Relaxed structures from a DFT study of these cases:
- tetrakis(tert-butoxo)hafnium adsorbed on bare C54-TiSi2(001)
- the reaction Hf(OtBu)4 → Hf(OtBu)3* + OtBu* (Hf(OtBu)4 = tetrakis(tert-butoxo)hafnium) on bare C54-TiSi2(001)
- the reaction Hf(OtBu)4 → C16H35HfO4* + H* (by C-H scission; Hf(OtBu)4 = tetrakis(tert-butoxo)hafnium) on bare C54-TiSi2(001)

They can include metastable forms and reference structures, such as a clean host or a free molecule. Learned potentials proposed many of the starting structures, and made any amorphous part.

A slab (C16H36HfO4Si64Ti32), relaxed in r2SCAN+rVV10 with the first 48 atoms held:
153
Lattice="12.5473 0 0 -1.763 12.492 0 0 0 30" pbc="T T F"
Si 4.962 0.254 6
Ti 2.242 0.781 6
Si 12.07 1.307 6
Si 9.447 1.816 6
Ti 6.727 2.342 6
Si 4.008 2.869 6
Si 1.384 3.377 6
Ti 11.212 3.904 6
Si 8.493 4.43 6
Si 5.869 4.939 6
Ti 3.15 5.465 6
Si 0.43 5.992 6
Si 10.354 6.5 6
Ti 7.634 7.027 6
Si 4.915 7.553 6
Si 2.292 8.062 6
Ti -0.428 8.588 6
Si 9.4 9.115 6
Si 6.776 9.623 6
Ti 4.057 10.15 6
Si 1.338 10.676 6
Si -1.286 11.184 6
Ti 8.542 11.711 6
Si 5.822 12.238 6
Ti 0 0 8.127
Si 9.828 0.527 8.127
Si 7.204 1.035 8.127
Ti 4.485 1.562 8.127
Si 1.765 2.088 8.127
Si 11.689 2.596 8.127
Ti 8.97 3.123 8.127
Si 6.25 3.65 8.127
Si 3.627 4.158 8.127
Ti 0.907 4.684 8.127
Si 10.735 5.211 8.127
Si 8.112 5.719 8.127
Ti 5.392 6.246 8.127
Si 2.673 6.773 8.127
Si 0.049 7.281 8.127
Ti 9.877 7.808 8.127
Si 7.158 8.334 8.127
Si 4.534 8.842 8.127
Ti 1.814 9.369 8.127
Si -0.905 9.896 8.127
Si 9.019 10.404 8.127
Ti 6.299 10.93 8.127
Si 3.58 11.457 8.127
Si 0.956 11.965 8.127
Ti 6.274 0.002 10.24
Ti 2.691 3.121 10.246
Ti -0.877 6.248 10.244
Ti 8.085 9.369 10.237
Si 3.539 0.581 10.281
Si 0.899 1.072 10.258
Ti 10.761 1.56 10.342
Si 8.06 2.046 10.275
Si 5.437 2.543 10.287
Si -0.041 3.704 10.289
Si 9.87 4.2 10.252
Ti 7.178 4.689 10.329
Si 4.491 5.17 10.256
Si 1.855 5.667 10.288
Si 8.925 6.823 10.283
Si 6.3 7.32 10.278
Ti 3.602 7.807 10.344
Si 0.906 8.295 10.253
Si 10.819 8.798 10.303
Si 5.357 9.939 10.309
Si 2.725 10.434 10.251
Si 9.878 11.412 10.268
Si 7.242 11.929 10.311
Ti 0.029 10.93 10.353
Si 11.297 0.049 12.37
Si 5.805 1.187 12.444
Ti 0.375 2.401 12.38
Si 10.251 3.103 12.363
Si 7.722 3.218 12.376
Ti 5.036 3.855 12.392
Ti 9.329 5.509 12.391
Si 6.629 6.165 12.395
Si 4.1 6.256 12.376
Ti 1.442 6.973 12.38
Si 8.546 8.142 12.412
Ti 5.768 8.633 12.447
Si 3.088 9.34 12.381
Si 0.579 9.398 12.373
Ti 10.409 10.098 12.446
Si 7.646 10.565 12.422
Ti 2.165 11.75 12.368
Si -0.493 12.478 12.388
Ti 8.58 0.747 12.461
Si 3.139 1.942 12.467
Si 2.29 4.289 12.477
Si -0.482 5.08 12.482
Si 11.229 7.427 12.452
Si 4.91 11.309 12.45
H 8.347 1.659 14.605
H 6.154 9.26 14.623
H -1.11 9.846 14.659
H 9.641 10.173 14.685
H 7.326 12.481 14.707
H 4.916 7.92 14.764
C 8.556 0.788 15.25
C 5.713 8.479 15.27
C 10.586 10.209 15.256
H 11.296 0.969 15.43
H 10.679 2.63 15.381
H 4.361 10.871 15.448
H 6.512 7.783 15.53
H 9.192 7.852 15.546
H 10.781 11.246 15.529
H 7.601 0.384 15.586
H 10.912 7.441 15.575
H 3.188 9.578 15.726
C 10.773 1.738 16.006
C 10.102 7.896 16.15
C 4.026 10.122 16.169
C 9.405 1.231 16.446
C 5.167 9.175 16.52
C 10.421 9.342 16.509
H 8.495 3.192 16.62
H -0.002 9.031 16.816
H 11.373 1.986 16.884
H 9.948 7.319 17.064
H 3.906 7.521 17.136
O 6.218 9.929 17.081
H 3.678 10.631 17.07
C 8.66 2.304 17.235
O 9.591 0.107 17.277
O 9.344 9.864 17.252
C -0.863 9.424 17.361
C 4.715 8.133 17.539
H 7.692 1.923 17.566
H -0.66 10.462 17.634
H 5.548 7.48 17.804
Hf 7.759 10.764 17.858
H 9.241 2.588 18.113
H -0.994 8.844 18.276
H 4.361 8.63 18.444
O 7.661 10.694 19.769
H 6.333 8.851 21.102
H 8.85 8.815 21.184
H 5.466 10.393 21.189
C 7.616 10.586 21.176
H 9.754 10.33 21.326
H 8.515 0.06 21.397
H 10.284 0.034 21.456
C 6.337 9.845 21.553
C 8.846 9.809 21.634
C 7.617 11.995 21.76
H 6.252 9.736 22.636
H 8.859 9.7 22.72
H 7.58 11.967 22.851

A slab (C16H36HfO4Si64Ti32), relaxed in r2SCAN+rVV10 with the first 48 atoms held:
153
Lattice="12.5473 0 0 -1.763 12.492 0 0 0 30" pbc="T T F"
Si 4.962 0.254 6
Ti 2.242 0.781 6
Si 12.07 1.307 6
Si 9.447 1.816 6
Ti 6.727 2.342 6
Si 4.008 2.869 6
Si 1.384 3.377 6
Ti 11.212 3.904 6
Si 8.493 4.43 6
Si 5.869 4.939 6
Ti 3.15 5.465 6
Si 0.43 5.992 6
Si 10.354 6.5 6
Ti 7.634 7.027 6
Si 4.915 7.553 6
Si 2.292 8.062 6
Ti -0.428 8.588 6
Si 9.4 9.115 6
Si 6.776 9.623 6
Ti 4.057 10.15 6
Si 1.338 10.676 6
Si -1.286 11.184 6
Ti 8.542 11.711 6
Si 5.822 12.238 6
Ti 0 0 8.127
Si 9.828 0.527 8.127
Si 7.204 1.035 8.127
Ti 4.485 1.562 8.127
Si 1.765 2.088 8.127
Si 11.689 2.596 8.127
Ti 8.97 3.123 8.127
Si 6.25 3.65 8.127
Si 3.627 4.158 8.127
Ti 0.907 4.684 8.127
Si 10.735 5.211 8.127
Si 8.112 5.719 8.127
Ti 5.392 6.246 8.127
Si 2.673 6.773 8.127
Si 0.049 7.281 8.127
Ti 9.877 7.808 8.127
Si 7.158 8.334 8.127
Si 4.534 8.842 8.127
Ti 1.814 9.369 8.127
Si -0.905 9.896 8.127
Si 9.019 10.404 8.127
Ti 6.299 10.93 8.127
Si 3.58 11.457 8.127
Si 0.956 11.965 8.127
Si 0.909 1.064 10.245
Si 8.061 2.059 10.245
Si 9.88 4.19 10.248
Ti 11.66 6.245 10.24
Si 6.29 7.319 10.24
Si 0.916 8.296 10.24
Ti 8.094 9.37 10.24
Si 9.874 11.426 10.248
Ti 6.277 0.004 10.26
Ti 10.758 1.561 10.347
Ti 2.693 3.119 10.26
Si -0.027 3.695 10.296
Ti 7.199 4.689 10.322
Si 4.501 5.147 10.295
Si 1.857 5.675 10.264
Si 8.932 6.821 10.278
Ti 3.603 7.807 10.318
Si 10.822 8.794 10.278
Si 5.349 9.94 10.264
Si 2.706 10.468 10.295
Ti 0.008 10.926 10.322
Si 7.233 11.92 10.296
Si 3.557 0.541 10.37
Si 5.413 2.582 10.37
Si 7.739 3.196 12.322
Si 6.705 6.231 12.33
Si 0.501 9.384 12.329
Si -0.534 12.419 12.323
Si 11.247 0.006 12.381
Ti 8.62 0.776 12.414
Ti 0.35 2.347 12.414
Si 10.269 3.116 12.381
Si 2.147 4.423 12.365
Ti 9.375 5.53 12.365
Si 4.125 6.343 12.36
Ti 1.431 6.986 12.374
Ti 5.775 8.63 12.374
Si 3.081 9.272 12.36
Ti 10.378 10.085 12.365
Si 5.059 11.192 12.366
Si 5.865 1.197 12.46
Si 3.104 1.927 12.46
Si -0.45 5.062 12.457
Si 11.271 7.438 12.46
Si 8.483 8.177 12.46
Si 7.657 10.554 12.455
Ti 5.007 3.881 12.669
Ti 2.199 11.734 12.67
H 8.316 0.043 14.393
H 0.659 3.075 14.389
O 5.131 3.657 14.678
O 2.075 11.959 14.678
H 0.575 1.301 14.825
Hf 4.485 1.562 14.823
H 8.397 1.819 14.826
H 7.433 5.096 14.773
H -0.222 10.513 14.775
H 5.35 6.421 14.917
H 1.86 9.193 14.922
C 8.457 0.793 15.197
C 0.514 2.327 15.194
H 2.097 4.579 15.47
H 5.11 11.035 15.474
H 9.448 0.622 15.619
H 12.069 2.501 15.613
H 7.597 3.56 15.644
H -0.392 12.049 15.645
C 7.155 4.555 15.682
C 0.054 11.055 15.684
O 6.115 1.021 15.798
O 2.855 2.102 15.799
C 5.641 4.459 15.8
H 3.93 5.784 15.757
C 5.018 5.847 15.781
C 2.195 9.77 15.782
H 3.283 9.837 15.753
C 1.568 11.157 15.801
C 7.352 0.503 16.23
C 1.617 2.619 16.228
C 1.696 4.139 16.387
C 5.508 11.476 16.391
H 7.569 5.093 16.538
H -0.357 10.516 16.54
H 0.699 4.552 16.558
H 6.504 11.062 16.565
H 5.313 6.387 16.683
H 1.907 9.232 16.688
C 5.272 3.781 17.118
C 1.935 11.837 17.119
H 3.275 0.344 17.18
H 5.69 2.78 17.18
H 4.193 3.716 17.23
H 2.33 4.425 17.226
H 4.872 11.191 17.229
H 3.013 11.908 17.229
H 1.069 0.906 17.456
H 7.901 2.217 17.456
C 7.732 1.145 17.566
C 1.235 1.979 17.564
H 5.672 4.37 17.946
H 1.539 11.246 17.948
H 8.644 0.692 17.961
H 0.322 2.43 17.956
H 6.928 0.993 18.289
H 2.037 2.133 18.289

A slab (C16H36HfO4Si64Ti32), relaxed in r2SCAN+rVV10 with the first 48 atoms held:
153
Lattice="12.5473 0 0 -1.763 12.492 0 0 0 30" pbc="T T F"
Si 4.962 0.254 6
Ti 2.242 0.781 6
Si 12.07 1.307 6
Si 9.447 1.816 6
Ti 6.727 2.342 6
Si 4.008 2.869 6
Si 1.384 3.377 6
Ti 11.212 3.904 6
Si 8.493 4.43 6
Si 5.869 4.939 6
Ti 3.15 5.465 6
Si 0.43 5.992 6
Si 10.354 6.5 6
Ti 7.634 7.027 6
Si 4.915 7.553 6
Si 2.292 8.062 6
Ti -0.428 8.588 6
Si 9.4 9.115 6
Si 6.776 9.623 6
Ti 4.057 10.15 6
Si 1.338 10.676 6
Si -1.286 11.184 6
Ti 8.542 11.711 6
Si 5.822 12.238 6
Ti 0 0 8.127
Si 9.828 0.527 8.127
Si 7.204 1.035 8.127
Ti 4.485 1.562 8.127
Si 1.765 2.088 8.127
Si 11.689 2.596 8.127
Ti 8.97 3.123 8.127
Si 6.25 3.65 8.127
Si 3.627 4.158 8.127
Ti 0.907 4.684 8.127
Si 10.735 5.211 8.127
Si 8.112 5.719 8.127
Ti 5.392 6.246 8.127
Si 2.673 6.773 8.127
Si 0.049 7.281 8.127
Ti 9.877 7.808 8.127
Si 7.158 8.334 8.127
Si 4.534 8.842 8.127
Ti 1.814 9.369 8.127
Si -0.905 9.896 8.127
Si 9.019 10.404 8.127
Ti 6.299 10.93 8.127
Si 3.58 11.457 8.127
Si 0.956 11.965 8.127
Ti 6.273 0.001 10.24
Ti 2.698 3.124 10.244
Ti 11.66 6.248 10.24
Ti 8.085 9.371 10.24
Si 3.541 0.573 10.311
Si 0.905 1.073 10.254
Ti 10.756 1.563 10.337
Si 8.059 2.055 10.257
Si 5.431 2.544 10.29
Si -0.042 3.704 10.286
Si 9.881 4.188 10.261
Ti 7.183 4.683 10.344
Si 4.481 5.168 10.252
Si 1.848 5.675 10.308
Si 8.929 6.823 10.283
Si 6.3 7.308 10.258
Ti 3.607 7.806 10.343
Si 0.916 8.281 10.26
Si 10.82 8.801 10.31
Si 5.347 9.951 10.283
Si 2.707 10.456 10.27
Ti 0.023 10.932 10.346
Si 9.878 11.412 10.273
Si 7.25 11.915 10.285
Si 0.55 9.398 12.345
Si 11.302 0.074 12.381
Ti 8.623 0.742 12.385
Ti 0.358 2.393 12.388
Si 10.219 3.07 12.398
Si 7.708 3.16 12.39
Ti 5.017 3.849 12.389
Si -0.471 5.039 12.44
Ti 9.318 5.499 12.38
Si 6.657 6.205 12.402
Si 4.149 6.279 12.361
Si 11.191 7.415 12.45
Si 8.498 8.167 12.437
Ti 5.746 8.624 12.373
Si 3.091 9.336 12.372
Si 7.609 10.551 12.442
Si 4.978 11.313 12.45
Si -0.487 12.479 12.369
Si 5.886 1.188 12.456
Si 3.095 1.955 12.475
Si 2.266 4.3 12.462
Ti 1.426 6.972 12.45
Ti 10.391 10.106 12.451
Ti 2.203 11.766 12.451
H 2.27 6.408 14.526
H 9.583 10.384 14.577
H 1.691 10.908 14.578
H -1.236 9.798 14.715
H 4.195 0.076 14.771
H 0.746 7.388 14.751
C 1.708 7.085 15.193
C 10.481 10.32 15.218
C 1.831 11.777 15.246
H 2.315 7.976 15.362
H 8.852 8.077 15.548
H 3.833 9.904 15.479
H 10.805 11.334 15.451
H 0.845 12.181 15.476
H 0.956 4.44 15.644
H 10.552 7.607 15.696
H 4.554 11.489 15.768
H -0.435 5.505 15.882
C 9.729 8.122 16.198
C 3.91 10.721 16.201
C 0.51 5.176 16.318
H 3.271 5.19 16.485
C 1.445 6.36 16.517
C 10.11 9.566 16.499
C 2.528 11.28 16.516
H 8.08 10.317 16.579
H 4.978 0.748 17.146
C 2.77 5.916 17.129
H 9.506 7.598 17.13
O 1.739 10.242 17.058
H 4.373 10.341 17.114
C 8.973 10.293 17.209
H 0.307 4.701 17.279
H 3.429 6.776 17.265
O -1.303 9.577 17.337
O 0.83 7.284 17.392
H 9.268 11.318 17.441
C 2.619 12.411 17.535
H 3.383 0.291 17.773
Hf 0.466 9.101 17.93
H 2.592 5.457 18.103
H 8.73 9.782 18.141
H 3.083 12.047 18.453
O 0.576 9.259 19.836
H 2.812 9.833 21.099
C 0.721 9.316 21.239
H 1.72 11.227 21.154
H 1.879 7.495 21.285
H -0.761 10.874 21.425
H 0.138 7.252 21.494
H 11.136 9.235 21.566
C 1.902 10.228 21.555
C 0.978 7.901 21.748
C -0.569 9.878 21.827
H 2.058 10.308 22.632
H 1.108 7.892 22.832
H -0.506 9.946 22.914

A slab (C16H36HfO4Si64Ti32), relaxed in r2SCAN+rVV10 with the first 48 atoms held:
153
Lattice="12.5473 0 0 -1.763 12.492 0 0 0 30" pbc="T T F"
Si 4.962 0.254 6
Ti 2.242 0.781 6
Si 12.07 1.307 6
Si 9.447 1.816 6
Ti 6.727 2.342 6
Si 4.008 2.869 6
Si 1.384 3.377 6
Ti 11.212 3.904 6
Si 8.493 4.43 6
Si 5.869 4.939 6
Ti 3.15 5.465 6
Si 0.43 5.992 6
Si 10.354 6.5 6
Ti 7.634 7.027 6
Si 4.915 7.553 6
Si 2.292 8.062 6
Ti -0.428 8.588 6
Si 9.4 9.115 6
Si 6.776 9.623 6
Ti 4.057 10.15 6
Si 1.338 10.676 6
Si -1.286 11.184 6
Ti 8.542 11.711 6
Si 5.822 12.238 6
Ti 0 0 8.127
Si 9.828 0.527 8.127
Si 7.204 1.035 8.127
Ti 4.485 1.562 8.127
Si 1.765 2.088 8.127
Si 11.689 2.596 8.127
Ti 8.97 3.123 8.127
Si 6.25 3.65 8.127
Si 3.627 4.158 8.127
Ti 0.907 4.684 8.127
Si 10.735 5.211 8.127
Si 8.112 5.719 8.127
Ti 5.392 6.246 8.127
Si 2.673 6.773 8.127
Si 0.049 7.281 8.127
Ti 9.877 7.808 8.127
Si 7.158 8.334 8.127
Si 4.534 8.842 8.127
Ti 1.814 9.369 8.127
Si -0.905 9.896 8.127
Si 9.019 10.404 8.127
Ti 6.299 10.93 8.127
Si 3.58 11.457 8.127
Si 0.956 11.965 8.127
Ti 6.249 0.004 10.239
Si 3.519 0.548 10.229
Si 8.046 2.078 10.23
Ti -0.848 6.221 10.234
Si 2.735 10.42 10.231
Si 9.999 11.388 10.225
Si 7.092 12.028 10.233
Si 0.897 1.107 10.337
Ti 10.753 1.538 10.315
Si 5.408 2.537 10.257
Ti 2.713 3.131 10.258
Si 9.916 4.151 10.332
Ti 7.153 4.694 10.284
Si 4.486 5.194 10.252
Si 1.854 5.72 10.259
Si 8.961 6.734 10.287
Si 6.335 7.31 10.261
Ti 3.63 7.801 10.327
Si 0.916 8.306 10.266
Si 10.824 8.758 10.28
Si 5.365 9.959 10.34
Ti 0.028 10.934 10.322
Si -0.006 3.643 10.364
Ti 8.098 9.384 10.375
Si 8.625 11.877 12.057
Si 3.192 1.713 12.31
Si 7.708 3.274 12.274
Ti 5.011 3.825 12.327
Si 2.271 4.546 12.331
Si 6.675 6.145 12.34
Si 0.584 9.484 12.349
Ti 2.119 11.707 12.331
Ti 8.365 0.836 12.434
Si 5.665 1.178 12.425
Si 10.277 2.88 12.398
Si -0.387 5.066 12.442
Si 4.153 6.27 12.407
Ti 1.468 7.037 12.428
Si 11.304 7.501 12.373
Si 8.775 7.888 12.406
Ti 5.736 8.588 12.398
Si 3.119 9.349 12.351
Ti 10.411 10.049 12.418
Si -0.812 12.361 12.389
Si 4.828 11.311 12.512
Ti 0.628 2.516 12.728
Ti 9.427 5.399 12.659
Si 7.836 9.898 13.133
H 9.258 0.373 14.255
H 0.825 7.546 14.406
O 0.512 2.701 14.704
O 9.437 5.164 14.68
H 8.051 1.664 14.772
Hf 11.242 3.96 14.783
H 6.744 4.775 14.793
H 1.893 6.124 14.829
H 2.434 0.743 14.902
H 3.218 3.074 14.868
H 7.5 7.127 14.904
C 8.679 0.826 15.09
C 1.343 6.989 15.209
H 11.363 0.145 15.255
H 11.222 7.768 15.383
H 8.044 0.033 15.487
O 10.319 2.488 15.712
H 7.623 3.496 15.653
H 2.323 4.349 15.715
C 7.317 4.541 15.694
H 2.05 7.688 15.659
H 0.968 0.276 15.774
C 1.83 0.941 15.789
C 1.402 2.4 15.837
C 2.625 3.304 15.758
O -0.372 5.375 15.782
C 8.537 5.447 15.804
C 8.117 6.907 15.775
H 8.985 7.566 15.752
C 9.735 1.272 16.112
C 10.784 0.16 16.182
C 0.256 6.558 16.213
C -0.758 7.7 16.314
H 8.533 11.68 16.293
H -0.243 8.65 16.477
H 3.255 3.155 16.638
H 6.664 4.684 16.559
H 2.433 0.713 16.671
H 7.532 7.137 16.669
H 11.462 0.294 17.024
C 0.661 2.667 17.144
C 9.258 5.16 17.119
H 11.093 7.549 17.14
H -0.227 2.046 17.223
H 0.361 3.71 17.219
H 9.57 4.119 17.18
H 10.134 5.794 17.228
H 8.253 2.175 17.424
C 9.076 1.46 17.479
H 1.704 5.581 17.515
C 0.898 6.314 17.581
H 8.685 0.511 17.85
H 1.321 2.438 17.983
H 8.579 5.361 17.951
H 1.309 7.243 17.982
H 9.812 1.835 18.193
H 0.145 5.94 18.277

A slab (C16H36HfO4Si64Ti32), relaxed in r2SCAN+rVV10 with the first 48 atoms held:
153
Lattice="12.5473 0 0 -1.763 12.492 0 0 0 30" pbc="T T F"
Si 4.962 0.254 6
Ti 2.242 0.781 6
Si 12.07 1.307 6
Si 9.447 1.816 6
Ti 6.727 2.342 6
Si 4.008 2.869 6
Si 1.384 3.377 6
Ti 11.212 3.904 6
Si 8.493 4.43 6
Si 5.869 4.939 6
Ti 3.15 5.465 6
Si 0.43 5.992 6
Si 10.354 6.5 6
Ti 7.634 7.027 6
Si 4.915 7.553 6
Si 2.292 8.062 6
Ti -0.428 8.588 6
Si 9.4 9.115 6
Si 6.776 9.623 6
Ti 4.057 10.15 6
Si 1.338 10.676 6
Si -1.286 11.184 6
Ti 8.542 11.711 6
Si 5.822 12.238 6
Ti 0 0 8.127
Si 9.828 0.527 8.127
Si 7.204 1.035 8.127
Ti 4.485 1.562 8.127
Si 1.765 2.088 8.127
Si 11.689 2.596 8.127
Ti 8.97 3.123 8.127
Si 6.25 3.65 8.127
Si 3.627 4.158 8.127
Ti 0.907 4.684 8.127
Si 10.735 5.211 8.127
Si 8.112 5.719 8.127
Ti 5.392 6.246 8.127
Si 2.673 6.773 8.127
Si 0.049 7.281 8.127
Ti 9.877 7.808 8.127
Si 7.158 8.334 8.127
Si 4.534 8.842 8.127
Ti 1.814 9.369 8.127
Si -0.905 9.896 8.127
Si 9.019 10.404 8.127
Ti 6.299 10.93 8.127
Si 3.58 11.457 8.127
Si 0.956 11.965 8.127
Ti 6.259 0.006 10.246
Si 3.525 0.566 10.237
Si 8.042 2.096 10.24
Si 9.92 4.132 10.242
Ti -0.86 6.223 10.238
Si 8.958 6.782 10.249
Si 2.707 10.433 10.214
Si 9.999 11.382 10.229
Si 7.105 12.026 10.218
Si 0.889 1.113 10.315
Ti 10.756 1.541 10.315
Si 5.409 2.545 10.267
Ti 2.692 3.138 10.27
Ti 7.185 4.687 10.31
Si 4.491 5.17 10.252
Si 6.325 7.29 10.271
Ti 3.646 7.79 10.329
Si 0.94 8.259 10.274
Si 10.835 8.764 10.274
Si 5.371 9.956 10.331
Ti 0.028 10.929 10.309
Si -0.004 3.657 10.371
Si 1.846 5.724 10.353
Ti 8.085 9.398 10.385
Si 8.619 11.872 12.065
Si 3.142 1.719 12.318
Si 10.277 2.979 12.331
Si 7.748 3.265 12.346
Si 3.155 9.381 12.293
Si 0.58 9.473 12.305
Ti 2.105 11.705 12.325
Si -0.794 12.345 12.341
Ti 8.348 0.798 12.38
Si 5.637 1.166 12.419
Ti 5.036 3.813 12.375
Si 2.327 4.44 12.439
Ti 9.395 5.415 12.356
Si 6.7 6.14 12.404
Si 4.189 6.26 12.369
Si 11.238 7.494 12.372
Si 8.717 7.875 12.418
Ti 5.765 8.6 12.375
Ti 10.401 10.034 12.412
Si -0.454 5.049 12.456
Si 4.777 11.348 12.572
Ti 0.556 2.474 12.696
Ti 1.4 7.037 12.653
Si 7.85 9.904 13.168
H 9.676 5.759 14.438
H 11.443 0.519 14.519
H 4.845 4.01 14.547
O 0.473 2.696 14.69
O 1.494 6.938 14.665
H 3.436 8.959 14.777
H 1.195 9.733 14.84
H 1.332 0.069 14.91
H 4.011 2.457 14.947
Hf 0.976 4.808 14.884
H 9.755 4.066 15.082
C 4.618 3.27 15.34
C 9.578 5.111 15.329
H 10.619 1.79 15.446
H 10.816 7.565 15.388
C 11.42 1.046 15.474
H 3.928 7.406 15.465
C 3.298 8.278 15.62
H 5.571 2.876 15.698
H 8.561 5.236 15.705
H -0.098 8.852 15.664
C 0.957 9.113 15.704
C 1.34 0.704 15.797
H 2.303 1.213 15.848
C 0.206 1.72 15.758
C 1.838 7.871 15.758
O 2.609 4.443 15.917
O -0.636 5.24 15.905
H 4.963 5.849 15.899
H 11.191 0.319 16.257
C 10.618 5.635 16.322
C 3.874 4.052 16.42
C 10.516 7.158 16.356
H 9.484 7.463 16.545
H 3.632 8.799 16.521
H 1.132 9.711 16.602
H 1.234 0.064 16.676
C 4.73 5.264 16.789
C 0.138 2.45 17.091
H 11.863 3.155 17.097
C 1.611 7.182 17.102
H 11.146 7.585 17.137
H 5.674 4.923 17.219
H 2.211 6.281 17.194
H 0.566 6.909 17.226
H 1.06 2.993 17.292
H 3.145 2.267 17.432
H 4.236 5.906 17.518
C 3.681 3.186 17.665
H 10.167 3.993 17.689
C 10.323 5.072 17.714
H -0.015 1.725 17.893
H 1.888 7.869 17.904
H 4.648 2.918 18.096
H 9.419 5.532 18.119
H 3.111 3.739 18.414
H 11.155 5.288 18.387

A slab (C16H36HfO4Si64Ti32), relaxed in r2SCAN+rVV10 with the first 48 atoms held:
153
Lattice="12.5473 0 0 -1.763 12.492 0 0 0 30" pbc="T T F"
Si 4.962 0.254 6
Ti 2.242 0.781 6
Si 12.07 1.307 6
Si 9.447 1.816 6
Ti 6.727 2.342 6
Si 4.008 2.869 6
Si 1.384 3.377 6
Ti 11.212 3.904 6
Si 8.493 4.43 6
Si 5.869 4.939 6
Ti 3.15 5.465 6
Si 0.43 5.992 6
Si 10.354 6.5 6
Ti 7.634 7.027 6
Si 4.915 7.553 6
Si 2.292 8.062 6
Ti -0.428 8.588 6
Si 9.4 9.115 6
Si 6.776 9.623 6
Ti 4.057 10.15 6
Si 1.338 10.676 6
Si -1.286 11.184 6
Ti 8.542 11.711 6
Si 5.822 12.238 6
Ti 0 0 8.127
Si 9.828 0.527 8.127
Si 7.204 1.035 8.127
Ti 4.485 1.562 8.127
Si 1.765 2.088 8.127
Si 11.689 2.596 8.127
Ti 8.97 3.123 8.127
Si 6.25 3.65 8.127
Si 3.627 4.158 8.127
Ti 0.907 4.684 8.127
Si 10.735 5.211 8.127
Si 8.112 5.719 8.127
Ti 5.392 6.246 8.127
Si 2.673 6.773 8.127
Si 0.049 7.281 8.127
Ti 9.877 7.808 8.127
Si 7.158 8.334 8.127
Si 4.534 8.842 8.127
Ti 1.814 9.369 8.127
Si -0.905 9.896 8.127
Si 9.019 10.404 8.127
Ti 6.299 10.93 8.127
Si 3.58 11.457 8.127
Si 0.956 11.965 8.127
Ti 6.274 -0.001 10.241
Ti 2.7 3.122 10.241
Ti 11.664 6.247 10.244
Ti 8.088 9.369 10.241
Si 3.539 0.572 10.308
Si 0.9 1.089 10.261
Ti 10.756 1.562 10.341
Si 8.061 2.058 10.258
Si 5.433 2.547 10.284
Si -0.035 3.695 10.313
Si 9.88 4.197 10.254
Ti 7.179 4.685 10.348
Si 4.48 5.181 10.262
Si 1.856 5.667 10.287
Si 8.93 6.825 10.287
Si 6.303 7.316 10.257
Ti 3.605 7.806 10.335
Si 0.91 8.295 10.254
Si 10.82 8.798 10.305
Si 5.347 9.947 10.287
Si 2.72 10.447 10.272
Ti 0.029 10.93 10.343
Si 9.89 11.408 10.268
Si 7.251 11.913 10.283
Si -0.491 12.46 12.345
Si 11.278 0.036 12.369
Ti 8.617 0.744 12.376
Si 5.863 1.21 12.435
Si 10.234 3.094 12.37
Si 7.723 3.166 12.401
Ti 5.043 3.87 12.382
Si 2.273 4.329 12.44
Ti 9.336 5.515 12.385
Si 6.644 6.209 12.389
Si 4.133 6.3 12.398
Ti 1.445 6.974 12.39
Ti 5.743 8.628 12.388
Si 3.065 9.292 12.38
Si 0.546 9.39 12.367
Ti 10.401 10.098 12.442
Si 7.619 10.549 12.447
Si 4.986 11.314 12.445
Ti 2.208 11.755 12.447
Si 3.163 1.955 12.452
Ti 0.382 2.389 12.457
Si -0.475 5.088 12.473
Si 11.247 7.435 12.459
Si 8.486 8.172 12.451
H 2.873 11.297 14.514
H 0.609 1.618 14.627
H -1.121 10.61 14.637
H -0.137 3.283 14.735
H 9.842 9.696 14.68
H 3.328 0.015 14.898
C 0.01 2.317 15.239
C 10.531 10.366 15.227
C 2.111 11.621 15.248
H 11.582 1.859 15.405
H 1.411 10.797 15.402
H 9.999 11.296 15.435
H 6.286 0.462 15.618
H 2.705 2.557 15.653
H 11.23 7.703 15.701
H 0.137 8.706 15.658
H 2.004 4.158 15.893
H 4.946 1.525 16.074
C 2.108 3.165 16.337
C -0.742 8.449 16.255
H 4.417 10.465 16.27
C 5.528 0.653 16.381
C 10.968 9.693 16.53
C 0.747 2.522 16.564
C 2.853 11.938 16.555
H 9.103 8.636 16.857
C 3.643 10.712 17.001
O 0.931 1.246 17.141
H -0.295 4.352 17.084
H 2.977 9.853 17.108
H -0.407 8.013 17.198
O -0.784 10.619 17.24
H 6.022 0.88 17.327
H 2.641 3.254 17.286
C 9.746 9.35 17.375
C -0.105 3.363 17.509
O 1.89 12.239 17.547
H 9.168 10.254 17.58
H 11.486 2.872 17.693
H 4.115 10.907 17.964
Hf 0.002 12.215 17.965
H 10.06 8.916 18.326
H 0.411 3.485 18.463
O -0.203 12.292 19.874
H 11.87 1.093 20.393
H 10.064 11.064 20.425
H 0.687 1.964 21.111
H -1.125 10.164 21.119
C -0.861 12.307 21.127
C 0.053 1.081 21.205
C 10.81 11.062 21.223
H 2.603 0.695 22.123
H 0.835 11.417 22.119
H 12.064 1.137 22.154
H 10.291 11.02 22.183
C 0.206 12.303 22.216
H -0.249 12.303 23.208
